Relaxed structures from a DFT study of CH2NH adsorbed on Si/Ti-terminated C54-TiSi2(131) (axes a < b < c)

They can include metastable forms and reference structures, such as a clean host or a free molecule. Learned potentials proposed many of the starting structures, and made any amorphous part.

A slab (CH3NSi48Ti24), relaxed in rev-vdW-DF2 with the first 36 atoms held:
77
Lattice="11.2998 0 0 -0.3276 9.7828 0 0 0 22.5" pbc="T T F"
Ti 2.534 0.134 6.02
Si -0.004 1.211 6
Si 8.731 2.317 6.04
Ti 6.192 3.394 6.02
Si 3.653 4.472 6
Si 1.088 5.578 6.04
Ti 9.849 6.655 6.02
Si 7.311 7.733 6
Si 4.746 8.839 6.04
Si 6.667 0.95 6.576
Si 4.103 2.057 6.615
Ti 1.564 3.134 6.596
Si 10.325 4.211 6.576
Si 7.76 5.317 6.615
Ti 5.221 6.395 6.596
Si 2.682 7.472 6.576
Si 0.117 8.578 6.615
Ti 8.879 9.656 6.596
Si 4.083 0.167 8.302
Si 1.518 1.274 8.342
Ti 10.279 2.351 8.322
Si 7.74 3.428 8.302
Si 5.175 4.535 8.342
Ti 2.636 5.612 8.322
Si 0.098 6.689 8.302
Si 8.832 7.796 8.342
Ti 6.294 8.873 8.322
Si 8.189 1.013 8.918
Ti 5.651 2.09 8.898
Si 3.112 3.168 8.878
Si 0.547 4.274 8.918
Ti 9.308 5.351 8.898
Si 6.769 6.428 8.878
Si 4.204 7.535 8.918
Ti 1.666 8.612 8.898
Si 10.427 9.69 8.878
Si 0.513 2.4 10.618
Si 4.186 5.682 10.619
Si 7.816 8.907 10.636
Si 5.582 0.265 10.688
Ti 3.038 1.337 10.684
Si 9.265 3.508 10.667
Ti 6.707 4.565 10.663
Si 1.611 6.774 10.667
Ti 10.348 7.845 10.688
Ti 9.738 1.041 11.208
Si 7.23 2.13 11.19
Si 4.602 3.283 11.244
Ti 2.094 4.317 11.198
Si 10.894 5.392 11.161
Si 8.29 6.475 11.198
Si 3.199 8.671 11.16
Si 0.929 0.014 11.278
Ti 5.734 7.604 11.398
Ti 7.105 0.278 12.95
Si 4.613 1.349 12.876
Ti 10.78 3.545 12.886
Si 8.317 4.563 12.929
Si 5.648 5.643 12.939
Ti 3.156 6.801 12.886
Si 0.696 7.819 12.893
Si 1.954 2.499 12.964
Si 9.275 8.967 12.958
Ti 2.498 0.03 13.419
Ti 6.211 3.249 13.441
Ti 9.915 6.48 13.393
Si 11.253 1.053 13.49
Si 8.737 2.105 13.503
Si 3.599 4.309 13.499
Si 1.121 5.364 13.512
Si 7.429 7.393 13.553
Si 4.573 8.772 13.581
N 5.889 9.222 14.793
C 6.745 8.103 15.231
H 5.925 0.067 15.551
H 6.189 7.347 15.817
H 7.586 8.478 15.836

A slab (CH3NSi48Ti24), relaxed in rev-vdW-DF2 with the first 36 atoms held:
77
Lattice="11.2998 0 0 -0.3276 9.7828 0 0 0 22.5" pbc="T T F"
Ti 2.534 0.134 6.02
Si -0.004 1.211 6
Si 8.731 2.317 6.04
Ti 6.192 3.394 6.02
Si 3.653 4.472 6
Si 1.088 5.578 6.04
Ti 9.849 6.655 6.02
Si 7.311 7.733 6
Si 4.746 8.839 6.04
Si 6.667 0.95 6.576
Si 4.103 2.057 6.615
Ti 1.564 3.134 6.596
Si 10.325 4.211 6.576
Si 7.76 5.317 6.615
Ti 5.221 6.395 6.596
Si 2.682 7.472 6.576
Si 0.117 8.578 6.615
Ti 8.879 9.656 6.596
Si 4.083 0.167 8.302
Si 1.518 1.274 8.342
Ti 10.279 2.351 8.322
Si 7.74 3.428 8.302
Si 5.175 4.535 8.342
Ti 2.636 5.612 8.322
Si 0.098 6.689 8.302
Si 8.832 7.796 8.342
Ti 6.294 8.873 8.322
Si 8.189 1.013 8.918
Ti 5.651 2.09 8.898
Si 3.112 3.168 8.878
Si 0.547 4.274 8.918
Ti 9.308 5.351 8.898
Si 6.769 6.428 8.878
Si 4.204 7.535 8.918
Ti 1.666 8.612 8.898
Si 10.427 9.69 8.878
Si 0.511 2.388 10.634
Ti 6.695 4.581 10.639
Si 4.182 5.645 10.602
Si 7.827 8.917 10.626
Si 5.599 0.263 10.679
Ti 3.042 1.333 10.673
Si 9.28 3.501 10.655
Si 1.621 6.784 10.689
Ti 10.364 7.848 10.696
Ti 9.719 1.038 11.234
Si 7.225 2.147 11.182
Ti 2.093 4.299 11.222
Si 10.869 5.398 11.21
Si 8.249 6.528 11.247
Ti 5.741 7.572 11.213
Si 3.241 8.688 11.171
Si 0.944 0 11.292
Si 4.603 3.269 11.295
Si 8.233 4.531 12.748
Ti 3.231 6.839 12.848
Ti 7.144 0.279 12.882
Si 4.677 1.281 12.913
Si 2.014 2.434 12.924
Ti 10.758 3.623 13.032
Si 5.679 5.728 12.957
Si 0.681 7.769 12.977
Si 9.292 8.971 12.999
Ti 6.195 3.254 13.45
Ti 2.217 9.776 13.447
Si 11.253 1.07 13.494
Si 8.714 2.127 13.533
Si 3.703 4.332 13.503
Si 1.333 5.407 13.48
Ti 9.839 6.404 13.491
Si 7.287 7.59 13.493
Si 4.77 8.672 13.536
N 10.384 4.882 14.79
C 0.509 4.818 15.152
H 0.825 3.834 15.545
H 9.756 4.485 15.497
H 0.814 5.58 15.894

A slab (CH3NSi48Ti24), relaxed in rev-vdW-DF2 with the first 36 atoms held:
77
Lattice="11.2998 0 0 -0.3276 9.7828 0 0 0 22.5" pbc="T T F"
Ti 2.534 0.134 6.02
Si -0.004 1.211 6
Si 8.731 2.317 6.04
Ti 6.192 3.394 6.02
Si 3.653 4.472 6
Si 1.088 5.578 6.04
Ti 9.849 6.655 6.02
Si 7.311 7.733 6
Si 4.746 8.839 6.04
Si 6.667 0.95 6.576
Si 4.103 2.057 6.615
Ti 1.564 3.134 6.596
Si 10.325 4.211 6.576
Si 7.76 5.317 6.615
Ti 5.221 6.395 6.596
Si 2.682 7.472 6.576
Si 0.117 8.578 6.615
Ti 8.879 9.656 6.596
Si 4.083 0.167 8.302
Si 1.518 1.274 8.342
Ti 10.279 2.351 8.322
Si 7.74 3.428 8.302
Si 5.175 4.535 8.342
Ti 2.636 5.612 8.322
Si 0.098 6.689 8.302
Si 8.832 7.796 8.342
Ti 6.294 8.873 8.322
Si 8.189 1.013 8.918
Ti 5.651 2.09 8.898
Si 3.112 3.168 8.878
Si 0.547 4.274 8.918
Ti 9.308 5.351 8.898
Si 6.769 6.428 8.878
Si 4.204 7.535 8.918
Ti 1.666 8.612 8.898
Si 10.427 9.69 8.878
Si 0.509 2.397 10.622
Si 4.187 5.672 10.618
Si 1.604 6.765 10.647
Ti 10.368 7.828 10.632
Si 7.822 8.903 10.642
Si 5.589 0.264 10.684
Ti 3.044 1.335 10.704
Si 9.255 3.517 10.676
Ti 6.695 4.594 10.703
Ti 9.726 1.048 11.218
Si 7.226 2.141 11.191
Ti 2.089 4.314 11.204
Si 10.886 5.394 11.168
Si 8.308 6.488 11.181
Si 3.194 8.662 11.152
Si 0.923 0.008 11.27
Si 4.6 3.281 11.276
Ti 5.724 7.606 11.395
Si 4.662 1.291 12.917
Ti 10.778 3.549 12.882
Si 8.325 4.554 12.94
Ti 3.121 6.772 12.854
Si 0.693 7.793 12.852
Si 9.428 8.939 12.864
Ti 7.146 0.241 12.954
Si 1.958 2.498 12.976
Si 5.631 5.695 13.033
Ti 2.474 0.017 13.408
Ti 6.211 3.25 13.447
Ti 9.892 6.503 13.41
Si 11.259 1.094 13.506
Si 8.721 2.127 13.496
Si 3.6 4.302 13.506
Si 1.109 5.353 13.53
Si 7.439 7.445 13.495
Si 4.522 8.711 13.633
N 6.998 8.728 14.742
C 5.62 8.725 15.252
H 7.723 8.929 15.439
H 5.419 9.63 15.848
H 5.4 7.837 15.872

A slab (CH3NSi48Ti24), relaxed in rev-vdW-DF2 with the first 36 atoms held:
77
Lattice="11.2998 0 0 -0.3276 9.7828 0 0 0 22.5" pbc="T T F"
Ti 2.534 0.134 6.02
Si -0.004 1.211 6
Si 8.731 2.317 6.04
Ti 6.192 3.394 6.02
Si 3.653 4.472 6
Si 1.088 5.578 6.04
Ti 9.849 6.655 6.02
Si 7.311 7.733 6
Si 4.746 8.839 6.04
Si 6.667 0.95 6.576
Si 4.103 2.057 6.615
Ti 1.564 3.134 6.596
Si 10.325 4.211 6.576
Si 7.76 5.317 6.615
Ti 5.221 6.395 6.596
Si 2.682 7.472 6.576
Si 0.117 8.578 6.615
Ti 8.879 9.656 6.596
Si 4.083 0.167 8.302
Si 1.518 1.274 8.342
Ti 10.279 2.351 8.322
Si 7.74 3.428 8.302
Si 5.175 4.535 8.342
Ti 2.636 5.612 8.322
Si 0.098 6.689 8.302
Si 8.832 7.796 8.342
Ti 6.294 8.873 8.322
Si 8.189 1.013 8.918
Ti 5.651 2.09 8.898
Si 3.112 3.168 8.878
Si 0.547 4.274 8.918
Ti 9.308 5.351 8.898
Si 6.769 6.428 8.878
Si 4.204 7.535 8.918
Ti 1.666 8.612 8.898
Si 10.427 9.69 8.878
Si 0.516 2.378 10.618
Si 4.174 5.647 10.623
Ti 10.373 7.835 10.631
Si 7.834 8.921 10.619
Si 5.604 0.264 10.696
Ti 3.048 1.331 10.677
Si 9.247 3.52 10.679
Ti 6.699 4.588 10.679
Si 1.618 6.78 10.678
Si 7.22 2.148 11.19
Ti 2.083 4.303 11.215
Si 10.883 5.414 11.166
Si 8.271 6.527 11.247
Ti 5.752 7.563 11.19
Si 3.262 8.658 11.173
Ti 9.731 1.041 11.281
Si 4.606 3.256 11.284
Si 0.626 9.768 11.344
Ti 7.164 0.284 12.914
Si 4.693 1.289 12.939
Ti 10.785 3.598 12.865
Si 8.322 4.564 12.907
Ti 3.154 6.798 12.892
Si 0.67 7.799 12.903
Si 9.353 8.905 12.899
Si 1.955 2.459 12.967
Si 5.629 5.739 12.952
Ti 9.871 6.509 13.435
Si 8.683 2.199 13.535
Ti 6.195 3.276 13.451
Si 3.608 4.296 13.494
Si 1.115 5.38 13.545
Si 7.269 7.559 13.456
Si 4.772 8.633 13.496
Si 11.181 1.171 13.578
Ti 2.228 9.757 13.552
N 1.729 0.052 15.292
C 0.369 0.564 15.368
H 10.615 9.587 15.716
H 0.296 1.445 16.035
H 1.75 9.469 16.183
